Relaxed structures: Fm-3m Ag(111) on Fm-3m CoSi2(111)

7 cells of Ag(111) on 4 of CoSi2(111), with [3-1-2] along [10-1]; the film is strained by −1.7% and −1.7% in the plane and +1.5% along its normal. The learned potential PET-MAD placed the film on the substrate, for up to three pairs of terminations. DFT then relaxed up to 6 Å on each side of the interface, with the rest of the substrate held and the rest of the film rigid, and the same atoms of each slab alone.

The interface (Ag35Co16Si32), relaxed in r2SCAN+rVV10:
83
Lattice="7.5065 0 0 -3.7533 6.5009 0 0 0 35.84" pbc="T T F"
Si -0.005 2.168 6.896
Si 3.748 2.168 6.896
Si -1.882 5.418 6.896
Si 1.871 5.418 6.896
Co 1.873 3.248 7.514
Co 5.626 3.248 7.514
Co -0.004 6.499 7.514
Co 3.749 6.499 7.514
Si 1.873 1.083 8.29
Si 5.626 1.083 8.29
Si -0.004 4.333 8.29
Si 3.749 4.333 8.29
Si 3.75 0.002 9.814
Si 7.504 0.002 9.814
Si 1.874 3.252 9.814
Si 5.627 3.252 9.814
Co 1.87 1.084 10.587
Co 5.623 1.084 10.587
Co -0.007 4.334 10.587
Co 3.747 4.334 10.587
Si -0.003 2.168 11.354
Si 3.75 2.168 11.354
Si -1.88 5.418 11.354
Si 1.873 5.418 11.354
Si 1.869 1.086 12.886
Si 5.637 1.084 12.885
Si -0.001 4.323 12.886
Si 3.753 4.332 12.877
Co 3.753 2.176 13.643
Co -1.887 5.411 13.644
Co 1.887 5.409 13.642
Co -0.001 2.165 13.673
Si -0.001 6.5 14.337
Si 7.504 0.001 14.42
Si 1.872 3.248 14.418
Si 5.628 3.248 14.418
Si -0.007 2.165 15.947
Si 3.747 2.18 15.902
Si -1.897 5.409 15.903
Si 1.882 5.41 15.902
Co -0.006 6.5 16.595
Co 1.876 3.243 16.753
Co -1.88 3.257 16.753
Co 3.739 6.496 16.758
Si 1.902 1.038 17.253
Si 5.571 1.078 17.256
Si 3.748 4.33 17.292
Si 0.018 4.382 17.252
Ag 4.354 2.775 19.345
Ag 2.124 4.591 19.348
Ag -2.692 5.606 19.346
Ag 0.009 6.496 19.311
Ag 6.484 0.884 19.528
Ag 1.631 1.896 19.534
Ag -0.57 3.69 19.531
Ag 2.163 0.282 21.789
Ag 4.816 1.236 21.786
Ag 2.709 3.096 21.823
Ag -2.148 4.028 21.822
Ag 0.562 4.958 21.789
Ag 3.226 5.858 21.823
Ag 0.01 2.157 21.875
Ag 0.546 0.603 24.203
Ag 3.227 1.532 24.203
Ag 5.908 2.461 24.203
Ag 1.082 3.389 24.203
Ag 3.763 4.318 24.203
Ag -1.063 5.247 24.203
Ag 1.618 6.175 24.203
Ag 6.449 0.912 26.586
Ag 1.623 1.84 26.586
Ag 4.304 2.769 26.586
Ag -0.522 3.698 26.586
Ag 2.159 4.627 26.586
Ag -2.666 5.555 26.586
Ag 0.015 6.484 26.586
Ag 2.157 0.294 28.984
Ag 4.838 1.223 28.984
Ag 0.012 2.151 28.984
Ag 2.693 3.08 28.984
Ag -2.132 4.009 28.984
Ag 0.549 4.937 28.984
Ag 3.229 5.866 28.984

The strained slab of Fm-3m Ag(111) alone (Ag35), relaxed in r2SCAN+rVV10:
35
Lattice="7.5065 0 0 -3.7533 6.5009 0 0 0 23.04" pbc="T T F"
Ag 6.44 0.918 6.74
Ag 1.616 1.848 6.741
Ag 4.298 2.773 6.736
Ag -0.529 3.703 6.746
Ag 2.155 4.633 6.74
Ag -2.675 5.562 6.738
Ag 0.004 6.488 6.737
Ag 2.153 0.302 9.142
Ag 4.833 1.233 9.143
Ag 0.007 2.16 9.144
Ag 2.688 3.09 9.142
Ag -2.137 4.018 9.144
Ag 0.545 4.947 9.142
Ag 3.225 5.876 9.142
Ag 0.544 0.613 11.522
Ag 3.225 1.541 11.522
Ag 5.906 2.47 11.522
Ag 1.08 3.399 11.522
Ag 3.761 4.327 11.522
Ag -1.064 5.256 11.522
Ag 1.617 6.185 11.522
Ag 6.447 0.921 13.906
Ag 1.621 1.85 13.906
Ag 4.302 2.779 13.906
Ag -0.523 3.707 13.906
Ag 2.158 4.636 13.906
Ag -2.668 5.564 13.906
Ag 0.013 6.493 13.906
Ag 2.156 0.303 16.304
Ag 4.836 1.232 16.304
Ag 0.011 2.161 16.304
Ag 2.692 3.089 16.304
Ag -2.134 4.018 16.304
Ag 0.547 4.947 16.304
Ag 3.228 5.875 16.304
